Relaxed structures from a DFT study of Ta on Zr's site beside an adatom of H in free-standing monolayer 1T-ZrS2

They can include metastable forms and reference structures, such as a clean host or a free molecule. Learned potentials proposed many of the starting structures, and made any amorphous part.

A slab (HS72TaZr35, charge +1, net moment 1 μB), relaxed in HSE06:
109
Lattice="22.0655 0 0 -11.0328 19.1093 0 0 0 19" pbc="T T F"
S 20.139 1.085 7.725
S 1.841 13.801 7.85
S 9.178 1.085 7.922
S 12.852 1.086 7.892
S 16.536 1.068 7.866
S 0.019 4.218 7.886
S 18.351 4.24 7.858
S 11.007 4.258 7.938
S 14.677 4.252 7.897
S -1.837 7.414 7.859
S 1.845 7.411 7.889
S 5.511 7.419 7.927
S 9.177 7.436 7.939
S 12.844 7.44 7.915
S 16.527 7.429 7.876
S -3.688 10.611 7.858
S -0.002 10.607 7.854
S 3.686 10.611 7.879
S 7.357 10.628 7.913
S 11.018 10.64 7.927
S 14.687 10.623 7.894
S -5.536 13.809 7.875
S -1.848 13.806 7.85
S 5.527 13.798 7.864
S 9.21 13.824 7.891
S 12.855 13.828 7.926
S -3.694 17.012 7.89
S -0.012 17.008 7.869
S 3.667 17.007 7.861
S 7.349 17.024 7.868
S 1.761 0.948 8.046
S 5.491 1.073 7.975
S 3.664 4.208 7.953
S 7.326 4.244 7.966
S -7.399 17.038 7.973
S 11.082 17.132 7.976
Ta 21.768 0.206 9.097
Zr 11.016 0.005 9.329
Zr 14.647 0.016 9.306
Zr 18.244 0.015 9.342
Zr 16.534 3.217 9.31
Zr 20.227 3.168 9.303
Zr 18.402 6.329 9.292
Zr -0.025 6.37 9.31
Zr 3.664 6.381 9.347
Zr 14.707 6.384 9.322
Zr -1.853 9.547 9.289
Zr 16.559 9.528 9.303
Zr 1.825 9.552 9.294
Zr 5.507 9.562 9.337
Zr 12.868 9.558 9.345
Zr -7.337 12.711 9.332
Zr -3.678 12.73 9.288
Zr -0.008 12.732 9.275
Zr 3.661 12.736 9.297
Zr 7.346 12.75 9.332
Zr -5.506 15.911 9.31
Zr -1.838 15.914 9.288
Zr 1.828 15.919 9.276
Zr 5.499 15.909 9.262
Zr 9.187 15.942 9.257
Zr 3.757 0.019 9.433
Zr 7.38 0.001 9.361
Zr 1.82 3.212 9.374
Zr 5.519 3.208 9.435
Zr 9.192 3.202 9.387
Zr 12.861 3.206 9.363
Zr 7.349 6.381 9.382
Zr 11.026 6.381 9.372
Zr 9.186 9.56 9.358
Zr 11.022 12.736 9.375
Zr 12.881 15.866 9.365
S -0.056 2.014 10.722
S 18.373 2.119 10.739
S -1.844 5.309 10.739
S 16.552 5.308 10.749
S -3.677 8.493 10.724
S -0.01 8.494 10.728
S -5.505 11.68 10.74
S -1.839 11.677 10.715
S 1.828 11.684 10.721
S -3.672 14.854 10.73
S -0.001 14.857 10.714
S 3.676 14.875 10.714
S 7.365 14.922 10.722
S 1.838 18.036 10.742
S 9.294 18.179 10.66
S 3.639 2.127 10.833
S 7.357 2.111 10.819
S 11.031 2.112 10.786
S 14.706 2.118 10.753
S 1.804 5.299 10.782
S 5.491 5.332 10.82
S 9.186 5.321 10.812
S 12.876 5.321 10.784
S 3.655 8.503 10.76
S 7.338 8.517 10.791
S 11.027 8.513 10.79
S 14.716 8.499 10.759
S 5.505 11.704 10.751
S 9.175 11.708 10.785
S 12.873 11.692 10.777
S -7.338 14.851 10.769
S 10.991 14.912 10.763
S -5.479 18.017 10.805
S -1.83 18.026 10.763
S 5.502 18.041 10.75
S -8.892 17.86 11.15
H -10.027 18.581 11.275

A slab (HS72TaZr35, charge +1, net moment 1 μB), relaxed in HSE06:
109
Lattice="22.0655 0 0 -11.0328 19.1093 0 0 0 19" pbc="T T F"
S 16.501 1.11 7.432
S 9.215 13.74 7.421
S 5.534 13.796 7.448
S 7.402 17.015 7.441
S 1.815 1.044 7.451
S 20.356 0.996 7.534
S 5.508 1.07 7.516
S 9.186 1.074 7.519
S 12.864 1.077 7.506
S 0.027 4.221 7.467
S 3.684 4.228 7.505
S 7.357 4.242 7.527
S 11.027 4.248 7.531
S 14.702 4.25 7.51
S 18.382 4.234 7.473
S -1.835 7.421 7.461
S 1.85 7.415 7.47
S 5.527 7.415 7.495
S 9.198 7.421 7.519
S 12.865 7.426 7.509
S 16.545 7.424 7.484
S -3.679 10.621 7.466
S 0.004 10.616 7.456
S 3.687 10.608 7.46
S 7.368 10.605 7.483
S 11.036 10.609 7.499
S 14.703 10.621 7.485
S -5.522 13.816 7.476
S -1.841 13.814 7.469
S 1.84 13.809 7.451
S 12.863 13.805 7.474
S -7.358 17.022 7.48
S -3.685 17.006 7.496
S -0.007 17.003 7.485
S 3.676 17.01 7.46
S 11.044 17.13 7.534
Zr 18.282 0.082 8.762
Zr 9.212 15.794 8.757
Zr 5.52 15.927 8.849
Zr 3.684 0.024 8.947
Zr 7.344 0.001 8.948
Zr 11.012 0.004 8.934
Zr 14.665 -0.001 8.932
Zr -1.839 3.186 8.854
Zr 1.861 3.175 8.938
Zr -3.662 6.383 8.901
Zr 0.005 6.359 8.892
Zr 3.671 6.359 8.924
Zr 14.706 6.383 8.934
Zr 1.839 9.549 8.89
Zr 5.508 9.535 8.904
Zr 9.195 9.543 8.938
Zr 12.88 9.545 8.929
Zr -5.508 9.56 8.898
Zr -1.83 9.557 8.887
Zr -7.337 12.747 8.909
Zr -3.671 12.746 8.899
Zr -0.001 12.739 8.89
Zr 3.671 12.74 8.873
Zr 7.331 12.702 8.914
Zr 11.061 12.704 8.942
Zr -9.194 15.925 8.858
Zr -5.523 15.934 8.913
Zr -1.843 15.927 8.915
Zr 1.835 15.92 8.888
Ta 0.177 0.104 8.956
Zr 5.526 3.192 8.956
Zr 9.192 3.186 8.972
Zr 12.862 3.193 8.958
Zr 16.532 3.228 8.951
Zr 7.354 6.369 8.956
Zr 11.029 6.368 8.966
S 9.266 18.088 10.235
S 18.401 2.09 10.303
S -1.827 5.279 10.321
S -3.665 8.493 10.329
S 0.002 8.487 10.319
S 3.671 8.498 10.339
S -5.512 11.686 10.335
S -1.833 11.677 10.323
S 1.848 11.683 10.315
S 5.51 11.688 10.331
S -7.381 14.886 10.332
S -3.683 14.863 10.34
S 0.013 14.86 10.328
S 3.707 14.874 10.301
S 7.396 14.892 10.278
S 11.007 14.889 10.3
S 5.567 18.065 10.286
S -0.012 2.074 10.354
S 3.663 2.119 10.389
S 7.347 2.118 10.392
S 11.036 2.114 10.388
S 14.722 2.116 10.367
S 1.827 5.299 10.353
S 5.504 5.313 10.378
S 9.192 5.314 10.396
S 12.885 5.315 10.384
S 16.569 5.319 10.361
S 7.344 8.504 10.365
S 11.039 8.506 10.376
S 14.726 8.504 10.356
S 9.19 11.69 10.351
S 12.884 11.689 10.359
S -5.536 18.046 10.372
S -1.839 18.039 10.367
S 1.849 18.034 10.353
S -9.248 18.066 10.357
H 9.262 18.084 11.579

A slab (HS72TaZr35, net moment 2 μB), relaxed in HSE06:
109
Lattice="22.0655 0 0 -11.0328 19.1093 0 0 0 19" pbc="T T F"
S 20.177 1.091 7.417
S 5.56 1.114 7.48
S 16.538 1.068 7.522
S 0 4.242 7.522
S 3.678 4.244 7.54
S 14.699 4.252 7.547
S 18.376 4.251 7.521
S -1.834 7.424 7.543
S 1.832 7.427 7.546
S 16.543 7.428 7.546
S -3.682 10.61 7.536
S -0.007 10.616 7.54
S 3.674 10.618 7.543
S 14.7 10.61 7.543
S 12.847 13.738 7.474
S -5.532 13.793 7.512
S -1.843 13.805 7.526
S 1.835 13.808 7.541
S 5.515 13.809 7.545
S 9.195 13.803 7.536
S -7.398 17.012 7.478
S -3.677 17.005 7.516
S 0.003 16.993 7.54
S 3.685 16.986 7.545
S 7.357 16.989 7.521
S 1.695 1.007 7.587
S 9.194 1.073 7.551
S 12.87 1.068 7.551
S 7.359 4.255 7.56
S 11.031 4.251 7.566
S 5.514 7.428 7.555
S 9.195 7.429 7.563
S 12.865 7.428 7.562
S 7.355 10.619 7.553
S 11.025 10.608 7.554
S 11.007 17.139 7.583
Zr 3.757 0.087 8.798
Zr 12.835 15.813 8.794
Zr 1.822 3.172 8.923
Zr 16.577 3.168 8.947
Zr -5.533 15.934 8.91
Zr 9.195 15.944 8.92
Zr 7.397 -0.001 8.982
Zr 11.072 0.005 8.978
Zr 14.774 0.006 8.979
Zr 18.465 0.015 8.953
Ta 21.785 0.159 9.003
Zr 20.25 3.111 8.954
Zr 5.527 3.226 8.999
Zr 9.208 3.188 8.996
Zr 12.892 3.177 8.991
Zr -0.02 6.348 8.991
Zr 18.414 6.312 8.976
Zr 3.653 6.378 8.976
Zr 7.359 6.38 8.991
Zr 11.045 6.363 9.006
Zr 14.728 6.355 8.988
Zr -1.848 9.542 8.978
Zr 9.187 9.546 8.988
Zr 12.876 9.54 8.989
Zr 16.563 9.518 8.971
Zr 1.825 9.553 8.97
Zr 5.506 9.56 8.972
Zr -7.334 12.705 8.974
Zr -3.677 12.74 8.952
Zr 0 12.739 8.969
Zr 11.002 12.709 8.993
Zr 3.672 12.751 8.97
Zr 7.335 12.756 8.973
Zr -1.839 15.923 8.955
Zr 1.845 15.939 8.981
Zr 5.524 15.951 8.991
S -9.306 18.11 10.242
S -7.409 14.905 10.328
S -5.581 18.071 10.332
S 0.003 2.097 10.439
S 3.67 2.084 10.356
S 7.346 2.118 10.414
S 11.035 2.119 10.424
S 14.726 2.123 10.412
S 18.394 2.12 10.406
S -1.833 5.299 10.411
S 1.834 5.277 10.402
S 5.504 5.313 10.424
S 9.187 5.31 10.43
S 12.877 5.306 10.429
S 16.557 5.295 10.41
S -3.681 8.495 10.406
S -0.003 8.493 10.408
S 3.669 8.493 10.409
S 7.345 8.5 10.422
S 11.029 8.499 10.427
S 14.714 8.494 10.418
S -5.521 11.693 10.398
S -1.852 11.688 10.395
S 1.832 11.681 10.403
S 5.513 11.686 10.408
S 9.185 11.687 10.419
S 12.872 11.688 10.406
S -3.714 14.882 10.367
S -0.016 14.868 10.398
S 3.677 14.864 10.409
S 7.381 14.881 10.399
S 11.062 14.888 10.352
S -1.854 18.042 10.405
S 1.837 18.048 10.411
S 5.528 18.046 10.412
S 9.218 18.057 10.44
H -9.244 18.071 11.583

A slab (HS72TaZr35, charge -1, net moment 1 μB), relaxed in HSE06:
109
Lattice="22.0655 0 0 -11.0328 19.1093 0 0 0 19" pbc="T T F"
S 9.184 1.052 7.714
S 12.886 1.053 7.718
S 7.336 4.237 7.715
S 11.034 4.244 7.705
S 14.732 4.238 7.723
S -1.831 7.421 7.732
S 1.83 7.422 7.729
S 5.506 7.428 7.717
S 9.192 7.435 7.711
S 12.876 7.435 7.714
S 16.56 7.426 7.722
S -3.677 10.619 7.716
S 0.001 10.614 7.713
S 3.678 10.621 7.715
S 7.359 10.631 7.727
S 11.035 10.638 7.736
S 14.709 10.629 7.728
S -5.53 13.813 7.737
S -1.843 13.805 7.715
S 1.847 13.806 7.716
S 5.533 13.818 7.738
S -3.699 16.981 7.728
S 0.002 16.98 7.713
S 3.704 16.984 7.732
S 5.475 1.047 7.753
S 16.594 1.051 7.767
S -0.007 4.223 7.763
S 3.643 4.224 7.75
S 18.424 4.223 7.762
S 9.211 13.844 7.788
S 12.86 13.843 7.786
S -7.402 16.986 7.778
S 7.407 16.998 7.786
S 1.705 0.992 7.908
S 20.364 0.994 7.918
S 11.037 17.138 7.925
Zr 11.034 -0.001 9.14
Zr 9.186 3.171 9.129
Zr 12.878 3.171 9.133
Zr 7.347 6.363 9.137
Zr 11.031 6.364 9.141
Zr 14.716 6.363 9.144
Zr -5.516 9.558 9.148
Zr -1.838 9.555 9.15
Zr 5.519 9.558 9.146
Zr 9.189 9.559 9.149
Zr 0.003 12.746 9.14
Zr 18.474 0.001 9.243
Zr 1.804 3.146 9.213
Zr -1.813 3.157 9.23
Zr 5.495 3.166 9.167
Zr 16.566 3.167 9.18
Zr -3.668 6.358 9.168
Zr 0.003 6.361 9.186
Zr 3.666 6.352 9.162
Zr 1.844 9.555 9.151
Zr 12.874 9.557 9.153
Zr -3.683 12.749 9.153
Zr 11.032 12.748 9.2
Zr -7.362 12.762 9.178
Zr 3.689 12.75 9.156
Zr 7.366 12.77 9.179
Zr -5.537 15.944 9.189
Zr -1.844 15.935 9.155
Zr 1.85 15.935 9.157
Zr 5.546 15.946 9.195
Zr -7.441 19.104 9.221
Zr -3.718 19.105 9.161
Zr 3.719 19.104 9.168
Zr 9.234 15.969 9.274
Zr 12.844 15.957 9.27
Ta 11.029 19.096 9.581
S 3.685 2.136 10.642
S 7.359 2.126 10.588
S 11.031 2.125 10.57
S 14.703 2.127 10.596
S -1.84 5.333 10.627
S 1.841 5.329 10.619
S 5.52 5.312 10.587
S 9.193 5.303 10.567
S 12.87 5.304 10.571
S 16.546 5.317 10.595
S -3.676 8.5 10.586
S 0.001 8.507 10.592
S 3.678 8.498 10.582
S 7.354 8.487 10.578
S 11.032 8.485 10.578
S 14.713 8.489 10.581
S -5.507 11.672 10.59
S -1.834 11.681 10.578
S 1.837 11.681 10.578
S 5.51 11.672 10.589
S 9.188 11.661 10.61
S 12.881 11.662 10.609
S -7.33 14.844 10.647
S -3.668 14.858 10.592
S 0.001 14.862 10.579
S 3.671 14.858 10.595
S -5.496 18.038 10.624
S -1.834 18.048 10.579
S 1.834 18.048 10.583
S 5.494 18.038 10.636
S 18.378 2.144 10.659
S 7.333 14.844 10.651
S 11.038 14.829 10.691
S 0.004 2.232 10.76
S -9.083 17.992 10.771
S 9.075 17.983 10.774
H 11.012 19.069 11.295

A slab (HS72TaZr35, charge -1, net moment 1 μB), relaxed in HSE06:
109
Lattice="22.0655 0 0 -11.0328 19.1093 0 0 0 19" pbc="T T F"
S 16.592 1.044 7.75
S 9.182 1.053 7.718
S 12.884 1.051 7.713
S 7.336 4.237 7.723
S 11.033 4.242 7.702
S 14.732 4.234 7.71
S 18.425 4.221 7.743
S -1.826 7.42 7.719
S 1.836 7.419 7.726
S 5.509 7.426 7.72
S 9.191 7.434 7.712
S 12.875 7.434 7.704
S 16.562 7.427 7.708
S -3.676 10.622 7.706
S 0.001 10.614 7.705
S 3.68 10.618 7.712
S 7.359 10.629 7.726
S 11.031 10.638 7.731
S 14.708 10.632 7.719
S -5.532 13.82 7.732
S -1.846 13.807 7.711
S 1.845 13.806 7.711
S 5.531 13.813 7.736
S -3.702 16.986 7.73
S 0 16.981 7.712
S 3.7 16.981 7.728
S 5.474 1.053 7.769
S 0.015 4.22 7.758
S 3.645 4.221 7.762
S 9.205 13.843 7.781
S 12.855 13.845 7.784
S -7.406 17.004 7.786
S 7.4 16.984 7.774
S 1.703 0.992 7.917
S 20.361 0.988 7.905
S 11.029 17.138 7.925
Zr 11.031 -0.002 9.139
Zr 9.191 3.172 9.134
Zr 12.882 3.173 9.127
Zr 7.352 6.363 9.145
Zr 11.037 6.365 9.136
Zr 14.723 6.363 9.128
Zr -5.516 9.559 9.136
Zr -1.843 9.552 9.142
Zr 1.838 9.552 9.142
Zr 5.518 9.556 9.146
Zr 12.88 9.56 9.141
Zr -3.689 12.75 9.149
Zr -0.003 12.745 9.135
Zr 3.682 12.747 9.149
Zr 3.595 0.004 9.248
Zr -1.797 3.137 9.205
Zr 1.819 3.157 9.233
Zr 5.504 3.167 9.181
Zr 16.575 3.166 9.162
Zr -3.662 6.349 9.152
Zr -0.003 6.356 9.178
Zr 3.67 6.358 9.164
Zr 9.196 9.557 9.151
Zr -7.366 12.773 9.172
Zr 7.362 12.756 9.176
Zr 11.039 12.752 9.196
Zr -5.548 15.945 9.192
Zr -1.852 15.934 9.153
Zr 1.842 15.934 9.153
Zr 5.533 15.941 9.19
Zr -3.718 19.103 9.168
Zr 3.714 19.106 9.16
Zr 7.437 19.101 9.215
Zr 9.216 15.953 9.263
Zr 12.828 15.977 9.273
Ta -11.023 19.097 9.582
S 7.367 2.127 10.597
S 11.038 2.125 10.569
S 14.709 2.126 10.585
S 18.384 2.134 10.636
S -1.839 5.329 10.611
S 1.841 5.334 10.625
S 5.522 5.319 10.594
S 9.2 5.304 10.57
S 12.877 5.304 10.562
S 16.549 5.311 10.58
S -3.676 8.496 10.572
S 0 8.507 10.583
S 3.676 8.5 10.581
S 7.354 8.49 10.579
S 11.038 8.485 10.574
S 14.715 8.487 10.569
S -5.508 11.671 10.581
S -1.836 11.679 10.571
S 1.834 11.68 10.572
S 5.508 11.672 10.588
S 9.187 11.662 10.606
S 12.88 11.661 10.604
S -7.329 14.842 10.647
S 7.333 14.845 10.644
S -3.669 14.857 10.59
S 0 14.86 10.575
S 3.668 14.856 10.591
S -5.49 18.037 10.637
S -1.831 18.046 10.582
S 1.836 18.048 10.579
S 5.499 18.039 10.621
S 3.692 2.147 10.663
S 11.026 14.829 10.687
S -0.002 2.233 10.758
S -9.069 17.981 10.775
S 9.089 17.994 10.767
H -10.998 19.073 11.298

A slab (HS72TaZr35), relaxed in HSE06:
109
Lattice="22.0655 0 0 -11.0328 19.1093 0 0 0 19" pbc="T T F"
S 5.486 1.053 7.716
S 9.184 1.056 7.678
S 12.883 1.056 7.677
S 16.581 1.053 7.716
S 0.001 4.216 7.717
S 3.657 4.222 7.714
S 7.34 4.235 7.684
S 11.034 4.243 7.67
S 14.728 4.236 7.685
S 18.411 4.222 7.715
S -1.834 7.416 7.682
S 1.835 7.416 7.681
S 5.508 7.423 7.674
S 9.193 7.431 7.667
S 12.875 7.431 7.668
S 16.559 7.424 7.675
S -3.677 10.616 7.665
S 0 10.611 7.661
S 3.678 10.616 7.663
S 7.357 10.627 7.672
S 11.034 10.635 7.682
S 14.71 10.627 7.674
S -5.526 13.812 7.683
S -1.842 13.803 7.662
S 1.843 13.804 7.661
S 5.527 13.812 7.681
S 9.204 13.831 7.712
S 12.864 13.832 7.714
S -7.38 17 7.718
S -3.692 16.989 7.684
S 0.001 16.985 7.667
S 3.693 16.989 7.683
S 7.381 17.001 7.717
S 1.684 0.972 7.927
S 20.383 0.972 7.926
S 11.034 17.165 7.927
Zr 11.033 -0.002 9.099
Zr 9.195 3.181 9.102
Zr 12.873 3.182 9.103
Zr -3.67 6.367 9.122
Zr 0 6.362 9.128
Zr 3.672 6.369 9.121
Zr 7.355 6.369 9.101
Zr 11.034 6.369 9.101
Zr 14.713 6.369 9.101
Zr -5.515 9.555 9.096
Zr -1.838 9.553 9.098
Zr 1.838 9.553 9.096
Zr 5.517 9.555 9.094
Zr 9.194 9.554 9.099
Zr 12.875 9.554 9.099
Zr -7.352 12.748 9.122
Zr -3.678 12.742 9.099
Zr 0.001 12.739 9.089
Zr 3.678 12.741 9.096
Zr 7.353 12.745 9.12
Zr 11.034 12.737 9.149
Zr -5.525 15.93 9.132
Zr -1.841 15.924 9.101
Zr 1.84 15.924 9.1
Zr 5.523 15.929 9.129
Zr -3.684 19.102 9.125
Zr 3.685 19.103 9.124
Zr 3.664 0.005 9.166
Zr 18.402 0.004 9.167
Zr 1.841 3.177 9.166
Zr 5.518 3.184 9.151
Zr 16.55 3.184 9.151
Zr 20.229 3.173 9.167
Zr 9.203 15.926 9.164
Zr 12.86 15.93 9.166
Ta 0 0.001 9.631
S 11.033 2.121 10.535
S 9.196 5.309 10.532
S 12.871 5.309 10.533
S -3.675 8.5 10.537
S 0.001 8.502 10.538
S 3.677 8.501 10.536
S 7.354 8.494 10.53
S 11.033 8.492 10.53
S 14.713 8.494 10.532
S -5.508 11.674 10.537
S -1.835 11.678 10.526
S 1.837 11.679 10.525
S 5.51 11.674 10.535
S -3.668 14.856 10.54
S 0.001 14.858 10.527
S 3.67 14.856 10.538
S -1.832 18.042 10.539
S 1.834 18.042 10.539
S 3.699 2.135 10.6
S 7.369 2.121 10.555
S 14.698 2.12 10.555
S 18.368 2.135 10.601
S -1.839 5.326 10.576
S 1.841 5.326 10.576
S 5.522 5.321 10.553
S 16.545 5.321 10.554
S 9.186 11.666 10.551
S 12.881 11.666 10.552
S 11.033 14.837 10.599
S -7.34 14.852 10.576
S 7.342 14.851 10.574
S -5.5 18.039 10.578
S 5.501 18.038 10.577
S 0.001 2.235 10.697
S -9.095 17.99 10.699
S 9.097 17.99 10.697
H 0 -0.001 11.339

A slab (HS72TaZr35, charge +2), relaxed in rev-vdW-DF2:
109
Lattice="21.9866 0 0 -10.9933 19.041 0 0 0 19" pbc="T T F"
S 1.852 1.069 7.424
S 16.433 1.106 7.434
S -1.841 7.39 7.446
S 0.001 10.569 7.434
S 5.518 13.735 7.437
S 9.174 13.678 7.432
S -5.513 13.75 7.445
S -1.839 13.756 7.433
S 1.834 13.753 7.422
S 7.371 16.95 7.434
S 3.661 16.952 7.438
S 20.259 0.968 7.499
S 5.482 1.077 7.522
S 9.154 1.086 7.514
S 12.811 1.083 7.503
S 0.043 4.207 7.468
S 3.674 4.209 7.523
S 14.645 4.237 7.524
S 18.311 4.216 7.461
S 1.854 7.386 7.465
S 5.518 7.384 7.514
S 12.813 7.396 7.535
S 16.477 7.391 7.492
S -3.677 10.57 7.451
S 3.685 10.56 7.458
S 7.343 10.552 7.502
S 10.992 10.563 7.522
S 14.64 10.573 7.491
S 12.807 13.749 7.459
S -7.328 16.975 7.467
S -3.669 16.953 7.465
S -0.005 16.952 7.458
S 10.969 17.061 7.498
S 7.331 4.232 7.56
S 10.985 4.239 7.555
S 9.164 7.392 7.554
Ta 0.223 0.127 8.772
Zr 18.189 0.057 8.799
Zr 20.14 3.19 8.847
Zr 9.144 15.723 8.798
Zr 12.834 15.846 8.846
Zr 5.481 15.858 8.842
Zr 7.369 0.003 8.946
Zr 10.99 0 8.948
Zr 14.607 -0.002 8.938
Zr -3.664 6.361 8.924
Zr -0.015 6.367 8.879
Zr 3.687 6.38 8.946
Zr -5.495 9.521 8.925
Zr -1.831 9.53 8.89
Zr 1.827 9.526 8.89
Zr 5.495 9.516 8.948
Zr -7.316 12.686 8.923
Zr -3.656 12.69 8.89
Zr -0.001 12.693 8.877
Zr 3.651 12.692 8.874
Zr 7.303 12.651 8.936
Zr -5.486 15.844 8.878
Zr -1.83 15.859 8.889
Zr 1.824 15.857 8.874
Zr 5.519 3.186 9.02
Zr 9.167 3.183 9.018
Zr 12.814 3.185 8.995
Zr 16.464 3.209 8.977
Zr 1.872 3.269 8.999
Zr 7.341 6.346 9.018
Zr 10.996 6.348 9.018
Zr 14.651 6.357 8.975
Zr 9.165 9.504 8.994
Zr 12.831 9.509 8.974
Zr 11.012 12.653 8.974
Zr -7.225 19.027 8.999
S 9.238 18.026 10.22
S 0.007 1.988 10.313
S 18.357 2.083 10.328
S -1.813 5.246 10.342
S -0.003 8.457 10.342
S -1.828 11.639 10.339
S 1.831 11.644 10.334
S -7.356 14.847 10.341
S -3.67 14.809 10.342
S 0.006 14.804 10.334
S 3.682 14.819 10.319
S 7.349 14.84 10.321
S 10.984 14.855 10.326
S 5.533 17.984 10.322
S -9.267 18.052 10.312
S 3.642 2.102 10.422
S 7.328 2.089 10.443
S 11 2.092 10.436
S 14.674 2.096 10.409
S 1.805 5.301 10.408
S 5.473 5.301 10.443
S 12.843 5.29 10.449
S 16.518 5.292 10.408
S -3.647 8.46 10.364
S 3.642 8.471 10.387
S 7.312 8.48 10.435
S 11.003 8.477 10.448
S 14.679 8.475 10.412
S -5.49 11.652 10.363
S 5.478 11.654 10.376
S 9.153 11.66 10.407
S 12.842 11.659 10.406
S -5.499 17.953 10.407
S -1.836 17.959 10.387
S 1.838 17.957 10.377
S 9.161 5.289 10.47
H 9.286 18.05 11.578

A slab (HS128TaZr63, charge +2), relaxed in r2SCAN+rVV10:
193
Lattice="29.4268 0 0 -14.7134 25.4843 0 0 0 19" pbc="T T F"
S 1.844 1.062 7.431
S 23.863 1.098 7.437
S 12.885 20.115 7.446
S 27.696 0.968 7.511
S 5.504 1.072 7.52
S 9.194 1.077 7.521
S 12.87 1.075 7.527
S 16.546 1.077 7.518
S 20.221 1.076 7.5
S 0.037 4.226 7.478
S 3.683 4.228 7.516
S 7.358 4.247 7.545
S 25.748 4.229 7.465
S 18.384 4.255 7.536
S 22.062 4.251 7.51
S -1.843 7.423 7.467
S 1.855 7.422 7.484
S 5.532 7.423 7.517
S 20.221 7.433 7.529
S 23.906 7.423 7.496
S -3.684 10.611 7.482
S 0.002 10.611 7.472
S 3.692 10.609 7.493
S 7.369 10.609 7.526
S 18.384 10.616 7.542
S 22.06 10.613 7.51
S -5.528 13.8 7.488
S -1.842 13.8 7.471
S 1.844 13.799 7.473
S 5.53 13.795 7.494
S 9.208 13.792 7.522
S 12.878 13.795 7.544
S 16.547 13.797 7.537
S 20.22 13.801 7.516
S -7.367 16.99 7.491
S -3.685 16.991 7.476
S 0 16.99 7.469
S 3.683 16.987 7.472
S 7.368 16.979 7.486
S 11.045 16.973 7.508
S 14.714 16.981 7.522
S 18.38 16.992 7.509
S -9.206 20.176 7.48
S -5.524 20.18 7.482
S -1.843 20.182 7.477
S 1.839 20.18 7.473
S 5.52 20.175 7.463
S 9.211 20.162 7.465
S 16.538 20.182 7.477
S -11.034 23.401 7.487
S -7.359 23.378 7.494
S -3.681 23.375 7.5
S -0.004 23.375 7.496
S 3.674 23.374 7.484
S 7.354 23.377 7.462
S 11.076 23.382 7.458
S 14.688 23.498 7.515
S 11.035 4.253 7.552
S 14.71 4.255 7.551
S 9.202 7.43 7.552
S 12.875 7.434 7.561
S 16.548 7.435 7.555
S 11.041 10.613 7.553
S 14.712 10.616 7.558
Ta 0.215 0.123 8.77
Zr 25.613 0.055 8.806
Zr 12.854 22.154 8.812
Zr 7.406 0.004 8.943
Zr 18.367 0.002 8.94
Zr 22.009 -0.001 8.931
Zr -1.852 3.203 8.854
Zr -3.681 6.389 8.919
Zr -0.013 6.397 8.889
Zr 3.706 6.411 8.936
Zr 22.055 6.388 8.95
Zr -5.521 9.565 8.933
Zr -1.84 9.574 8.914
Zr 1.838 9.569 8.915
Zr -7.355 12.743 8.945
Zr -3.679 12.747 8.916
Zr 0 12.749 8.908
Zr 3.676 12.746 8.922
Zr -9.19 15.92 8.943
Zr -5.513 15.925 8.921
Zr -1.839 15.928 8.907
Zr 1.836 15.927 8.908
Zr 5.51 15.924 8.919
Zr 9.186 15.905 8.945
Zr -11.02 19.101 8.933
Zr -7.342 19.104 8.926
Zr -3.672 19.11 8.916
Zr -0.002 19.111 8.91
Zr 3.668 19.107 8.909
Zr 7.339 19.105 8.902
Zr 11.004 19.061 8.938
Zr -12.865 22.278 8.864
Zr -9.18 22.275 8.901
Zr -5.507 22.291 8.925
Zr -1.837 22.294 8.927
Zr 1.832 22.294 8.919
Zr 5.502 22.287 8.9
Zr 9.176 22.287 8.862
Zr 11.054 -0.001 8.961
Zr 14.711 0 8.956
Zr 5.546 3.202 8.99
Zr 9.212 3.197 8.99
Zr 12.878 3.19 8.991
Zr 16.545 3.191 8.983
Zr 20.211 3.198 8.964
Zr 23.878 3.224 8.951
Zr 1.881 3.283 8.981
Zr 7.374 6.379 8.989
Zr 11.045 6.376 9
Zr 14.714 6.374 9.002
Zr 18.384 6.377 8.987
Zr 5.526 9.573 8.956
Zr 9.202 9.557 8.991
Zr 12.877 9.555 9.004
Zr 16.552 9.556 8.998
Zr 20.228 9.562 8.972
Zr 7.356 12.74 8.956
Zr 11.037 12.733 8.989
Zr 14.715 12.732 8.995
Zr 18.395 12.737 8.977
Zr 12.875 15.904 8.974
Zr 16.56 15.906 8.963
Zr 14.731 19.067 8.964
Zr -10.929 25.471 8.986
S 12.954 24.47 10.224
S 0.013 1.993 10.295
S 25.777 2.094 10.311
S -1.822 5.262 10.333
S -0.003 8.479 10.348
S 0 14.864 10.349
S 1.84 18.051 10.35
S -11.068 21.276 10.345
S 7.379 21.25 10.331
S 11.059 21.264 10.321
S 14.701 21.278 10.32
S 9.231 24.432 10.317
S -12.982 24.502 10.3
S 3.659 2.114 10.391
S 7.352 2.108 10.412
S 11.033 2.11 10.418
S 14.716 2.11 10.416
S 18.4 2.111 10.402
S 22.084 2.113 10.377
S 1.819 5.312 10.39
S 5.5 5.315 10.409
S 9.19 5.306 10.434
S 12.874 5.304 10.438
S 16.56 5.304 10.431
S 20.246 5.307 10.407
S 23.931 5.306 10.378
S -3.663 8.479 10.36
S 3.662 8.491 10.381
S 7.342 8.499 10.416
S 11.03 8.496 10.439
S 14.717 8.496 10.441
S 18.404 8.496 10.425
S 22.088 8.493 10.393
S -5.505 11.678 10.372
S -1.835 11.675 10.353
S 1.833 11.677 10.356
S 5.504 11.684 10.387
S 9.184 11.688 10.418
S 12.873 11.687 10.436
S 16.561 11.687 10.43
S 20.245 11.686 10.405
S -7.35 14.874 10.377
S -3.674 14.866 10.356
S 3.674 14.869 10.357
S 7.347 14.875 10.383
S 11.026 14.878 10.409
S 14.718 14.878 10.418
S 18.4 14.879 10.403
S -1.838 18.049 10.352
S -9.201 18.071 10.373
S -5.518 18.055 10.362
S 5.52 18.06 10.351
S 9.187 18.066 10.372
S 12.87 18.069 10.387
S 16.56 18.072 10.392
S -7.371 21.243 10.36
S -3.682 21.233 10.364
S 0.002 21.231 10.36
S 3.688 21.235 10.35
S -9.204 24.406 10.398
S -5.528 24.412 10.388
S -1.841 24.409 10.39
S 1.844 24.41 10.381
S 5.527 24.409 10.367
H 13.002 24.5 11.569
